Relaxed structures: Ima2 Ba2In2O5(100) on I-42d CdSiAs2(101)

2 cells of Ba2In2O5(100) on 2 of CdSiAs2(101), with [001] along [010]; the film is strained by +1.6% and −1.0% in the plane and −0.1% along its normal. The learned potential PET-MAD placed the film on the substrate, for up to three pairs of terminations. DFT then relaxed up to 6 Å on each side of the interface, with the rest of the substrate held and the rest of the film rigid, and the same atoms of each slab alone.

The interface (40 As, 24 Ba, 20 Cd, 24 In, 60 O and 20 Si atoms), relaxed in r2SCAN+rVV10:
188
Lattice="5.8999 0 0 0 12.4103 0 0 0 67.2" pbc="T T F"
As 0.9 6.639 7.458
Cd 2.827 5.122 7.932
Cd 2.498 8.332 8.733
As 1.248 10.627 9.022
As 4.672 3.935 9.179
Si 0.032 5.946 9.529
As 1.67 1.82 9.942
Si 2.625 12.159 10.103
As 4.634 7.859 10.222
Si 5.855 9.783 10.825
Si 3.009 3.571 10.863
As 1.493 5.361 11.325
As 4.479 11.655 11.346
Cd 0.1 1.312 12.071
Cd 2.928 7.386 12.186
As 4.198 3.092 12.827
As 1.22 9.309 12.784
Cd 0 4.995 13.448
Cd 2.95 11.2 13.448
As 1.475 0.805 14.307
As 4.425 7.01 14.307
Si 2.95 2.593 14.746
Si 0 8.799 14.746
As 1.713 4.495 15.395
As 4.663 10.7 15.395
Si 0 0.192 16.043
Si 2.95 6.397 16.043
As 4.425 1.981 16.482
As 1.475 8.186 16.482
Cd 0 3.996 17.341
Cd 2.95 10.201 17.341
As 4.186 5.898 17.99
As 1.237 12.103 17.99
Cd 2.95 1.594 18.639
Cd 0 7.8 18.639
As 1.475 3.61 19.497
As 4.425 9.815 19.497
Si 2.95 5.398 19.936
Si 0 11.603 19.936
As 4.663 1.095 20.585
As 1.713 7.3 20.585
Si 0 2.997 21.234
Si 2.95 9.202 21.234
As 4.425 4.785 21.673
As 1.475 10.991 21.673
Cd 2.95 0.596 22.532
Cd 0 6.801 22.532
As 1.237 2.497 23.18
As 4.186 8.703 23.18
Cd 2.95 4.399 23.829
Cd 0 10.604 23.829
As 4.425 0.209 24.688
As 1.475 6.415 24.688
Si 0 1.998 25.127
Si 2.95 8.203 25.127
As 4.663 3.9 25.776
As 1.713 10.105 25.776
Si 0 5.802 26.424
Si 2.95 12.007 26.424
As 1.475 1.385 26.863
As 4.425 7.59 26.863
Cd 2.95 3.4 27.722
Cd 0 9.605 27.722
As 1.228 5.338 28.413
As 4.181 11.434 28.377
Cd 5.875 0.917 28.944
Cd 2.936 7.261 29.037
As 4.511 3.015 29.744
As 1.418 9.245 29.907
Si 5.865 4.818 30.36
Si 3.027 10.903 30.39
As 1.825 0.494 30.761
As 4.583 6.711 31.069
Si 3.013 2.431 31.418
Si 0.206 8.413 31.776
As 1.498 4.158 32.069
As 4.342 10.197 32.3
Cd 5.787 12.379 32.418
O 1.165 7.806 32.9
In 2.791 6.359 33.099
As 4.124 2.021 33.37
Cd 0.712 2.589 34.124
In 3.061 12.21 34.147
O 1.09 0.362 34.195
O 3.094 6.369 35.07
O 0.6 3.388 36.038
O 3.436 11.586 36.014
Ba 0.406 6.228 36.164
O 0.289 9.063 36.152
Ba 3.332 8.904 36.289
Ba 0.323 11.736 36.447
Ba 3.346 2.974 36.501
O 1.909 1.276 38.047
O 4.819 1.258 38.022
In 0.407 2.823 38.143
O 1.881 7.394 38.102
O 4.803 7.361 38.13
O 4.79 4.371 38.277
In 0.371 8.991 38.254
In 3.33 12.085 38.254
O 1.92 4.342 38.416
In 3.335 5.902 38.427
O 1.865 10.537 38.425
O 4.792 10.565 38.509
Ba 3.359 2.711 40.064
Ba 0.411 6 40.062
Ba 3.359 8.916 40.064
Ba 0.411 12.205 40.062
O 3.209 0.028 40.527
O 0.262 2.477 40.528
O 3.209 6.233 40.527
O 0.262 8.683 40.528
In 0.563 3.194 42.417
O 2.617 3.622 42.417
O 5.567 5.09 42.417
In 3.514 5.518 42.416
In 0.563 9.399 42.417
O 2.617 9.827 42.417
O 5.567 11.295 42.417
In 3.514 11.723 42.416
O 3.211 0.031 44.304
O 0.259 2.476 44.305
O 3.211 6.236 44.304
O 0.259 8.681 44.305
Ba 3.359 2.708 44.77
Ba 0.412 6.003 44.77
Ba 3.359 8.913 44.77
Ba 0.412 12.209 44.77
O 1.88 4.334 46.449
O 4.831 4.38 46.449
O 1.88 10.539 46.449
O 4.831 10.585 46.449
In 0.386 2.804 46.584
In 3.336 5.907 46.585
In 0.386 9.009 46.584
In 3.336 12.112 46.585
O 4.829 1.231 46.719
O 1.881 1.276 46.721
O 4.829 7.436 46.719
O 1.881 7.481 46.721
Ba 3.361 2.897 48.398
Ba 0.409 5.814 48.4
Ba 3.361 9.102 48.398
Ba 0.409 12.019 48.4
O 0.259 3.13 48.864
O 3.211 5.58 48.864
O 0.259 9.335 48.864
O 3.211 11.785 48.864
In 3.513 0.091 50.753
O 5.567 0.519 50.753
O 2.618 1.988 50.753
In 0.564 2.415 50.752
In 3.513 6.297 50.753
O 5.567 6.725 50.753
O 2.618 8.193 50.753
In 0.564 8.62 50.752
O 0.261 3.133 52.641
O 3.209 5.579 52.641
O 0.261 9.338 52.641
O 3.209 11.784 52.641
Ba 3.362 2.901 53.106
Ba 0.409 5.811 53.106
Ba 3.362 9.106 53.106
Ba 0.409 12.016 53.106
O 1.882 1.249 54.811
O 4.793 1.237 54.764
In 3.337 5.912 54.792
O 4.793 7.442 54.764
O 1.882 7.454 54.811
In 3.337 12.117 54.792
In 0.392 2.857 55.014
In 0.392 9.062 55.014
O 1.902 4.398 55.097
O 4.821 4.451 55.063
O 1.902 10.604 55.097
O 4.821 10.656 55.063
Ba 0.392 6.166 56.722
Ba 0.392 12.371 56.722
Ba 3.404 2.67 56.864
Ba 3.404 8.875 56.864
O 0.264 2.5 57.058
O 0.264 8.705 57.058
O 3.321 0.118 57.533
O 3.321 6.323 57.533
In 3.353 5.181 59.092
In 3.353 11.386 59.092
O 3.385 3.427 59.74
O 3.385 9.632 59.74

The strained slab of Ima2 Ba2In2O5(100) alone (24 Ba, 24 In and 60 O atoms), relaxed in r2SCAN+rVV10:
108
Lattice="5.8999 0 0 0 12.4103 0 0 0 40.32" pbc="T T F"
O 2.728 3.523 7.214
In 2.712 5.478 7.574
O 1.742 7.143 7.635
O 1.488 0.438 7.807
In 1.135 2.335 7.753
O 0.304 3.303 9.331
O 3.55 5.684 9.466
Ba 2.983 8.623 9.473
O 0.335 9.134 9.568
Ba 0.241 6.146 9.739
Ba 0.365 11.725 9.72
Ba 3.544 2.968 9.869
O 4.868 1.168 11.394
O 1.939 1.26 11.423
O 1.854 7.427 11.548
In 0.443 2.797 11.59
O 4.776 7.411 11.628
In 0.326 9.008 11.645
In 3.331 5.872 11.706
O 1.904 10.598 11.653
O 1.923 4.289 11.792
O 4.837 4.298 11.83
In 3.346 12.113 11.82
O 4.821 10.637 11.903
Ba 3.364 2.71 13.464
Ba 0.416 5.999 13.462
Ba 3.364 8.915 13.464
Ba 0.416 12.204 13.462
O 3.214 0.027 13.928
O 0.267 2.476 13.929
O 3.214 6.232 13.928
O 0.267 8.682 13.929
In 0.568 3.193 15.817
O 2.622 3.621 15.817
O 5.572 5.089 15.818
In 3.519 5.517 15.817
In 0.568 9.398 15.817
O 2.622 9.826 15.817
O 5.572 11.294 15.818
In 3.519 11.722 15.817
O 3.216 0.03 17.705
O 0.264 2.475 17.706
O 3.216 6.235 17.705
O 0.264 8.68 17.706
Ba 3.364 2.707 18.17
Ba 0.417 6.003 18.17
Ba 3.364 8.912 18.17
Ba 0.417 12.208 18.17
O 1.885 4.333 19.849
O 4.836 4.379 19.849
O 1.885 10.538 19.849
O 4.836 10.584 19.849
In 0.391 2.803 19.985
In 3.341 5.906 19.985
In 0.391 9.008 19.985
In 3.341 12.111 19.985
O 4.834 1.23 20.119
O 1.886 1.275 20.121
O 4.834 7.435 20.119
O 1.886 7.48 20.121
Ba 3.366 2.896 21.798
Ba 0.414 5.813 21.801
Ba 3.366 9.102 21.798
Ba 0.414 12.018 21.801
O 0.264 3.129 22.264
O 3.216 5.579 22.265
O 0.264 9.334 22.264
O 3.216 11.784 22.265
In 3.518 0.09 24.154
O 5.572 0.519 24.153
O 2.623 1.987 24.154
In 0.569 2.414 24.153
In 3.518 6.296 24.154
O 5.572 6.724 24.153
O 2.623 8.192 24.154
In 0.569 8.619 24.153
O 0.266 3.132 26.041
O 3.214 5.578 26.042
O 0.266 9.337 26.041
O 3.214 11.783 26.042
Ba 3.366 2.9 26.506
Ba 0.414 5.81 26.506
Ba 3.366 9.105 26.506
Ba 0.414 12.015 26.506
O 1.887 1.248 28.212
O 4.798 1.236 28.165
In 3.342 5.912 28.193
O 4.798 7.441 28.165
O 1.887 7.453 28.212
In 3.342 12.117 28.193
In 0.397 2.856 28.415
In 0.397 9.061 28.415
O 1.907 4.397 28.497
O 4.826 4.45 28.463
O 1.907 10.603 28.497
O 4.826 10.655 28.463
Ba 0.397 6.165 30.123
Ba 0.397 12.37 30.123
Ba 3.409 2.669 30.265
Ba 3.409 8.874 30.265
O 0.269 2.499 30.458
O 0.269 8.704 30.458
O 3.326 0.117 30.934
O 3.326 6.322 30.934
In 3.357 5.18 32.493
In 3.357 11.385 32.493
O 3.39 3.426 33.141
O 3.39 9.631 33.141
